Relaxed crystal structures

(NH4)2NaFeF6 (Fm-3m), relaxed in r2SCAN:
{"group": "Fm-3m", "cell": {"a": 8.518}, "sites": [["Na", "4a", 0, 0, 0], ["Fe", "4b", 0.5, 0.5, 0.5], ["N", "8c", 0.25, 0.25, 0.25], ["H", "32f", 0.3191, 0.3191, 0.3191], ["F", "24e", 0.2728, 0, 0]]}

Cs2AgFeF6 (Fm-3m), relaxed in r2SCAN:
{"group": "Fm-3m", "cell": {"a": 8.837}, "sites": [["Ag", "4a", 0, 0, 0], ["Fe", "4b", 0.5, 0.5, 0.5], ["Cs", "8c", 0.25, 0.25, 0.25], ["F", "24e", 0.2791, 0, 0]]}

Cs2FeAuF6 (Fm-3m), relaxed in r2SCAN:
{"group": "Fm-3m", "cell": {"a": 8.896}, "sites": [["Au", "4a", 0, 0, 0], ["Fe", "4b", 0.5, 0.5, 0.5], ["Cs", "8c", 0.25, 0.25, 0.25], ["F", "24e", 0.281, 0, 0]]}

TlFeF6 (Fm-3m), relaxed in r2SCAN:
{"group": "Fm-3m", "cell": {"a": 8.163}, "sites": [["Tl", "4a", 0, 0, 0], ["Fe", "4b", 0.5, 0.5, 0.5], ["F", "24e", 0.2647, 0, 0]]}

Cs2FeInF6 (Fm-3m), relaxed in r2SCAN:
{"group": "Fm-3m", "cell": {"a": 9.159}, "sites": [["In", "4a", 0, 0, 0], ["Fe", "4b", 0.5, 0.5, 0.5], ["Cs", "8c", 0.25, 0.25, 0.25], ["F", "24e", 0.2871, 0, 0]]}

FeRhF6 (Fm-3m), relaxed in r2SCAN:
{"group": "Fm-3m", "cell": {"a": 7.771}, "sites": [["Rh", "4a", 0, 0, 0], ["Fe", "4b", 0.5, 0.5, 0.5], ["F", "24e", 0.253, 0, 0]]}

FeGaF6 (Fm-3m), relaxed in r2SCAN:
{"group": "Fm-3m", "cell": {"a": 7.619}, "sites": [["Ga", "4a", 0, 0, 0], ["Fe", "4b", 0.5, 0.5, 0.5], ["F", "24e", 0.2472, 0, 0]]}

TlFeF6 (R-3), relaxed in r2SCAN:
{"group": "R-3", "cell": {"a": 5.184, "c": 14.358}, "sites": [["Fe", "3a", 0, 0, 0], ["Tl", "3b", 0, 0, 0.5], ["F", "18f", 0.0135, 0.3097, 0.0783]]}
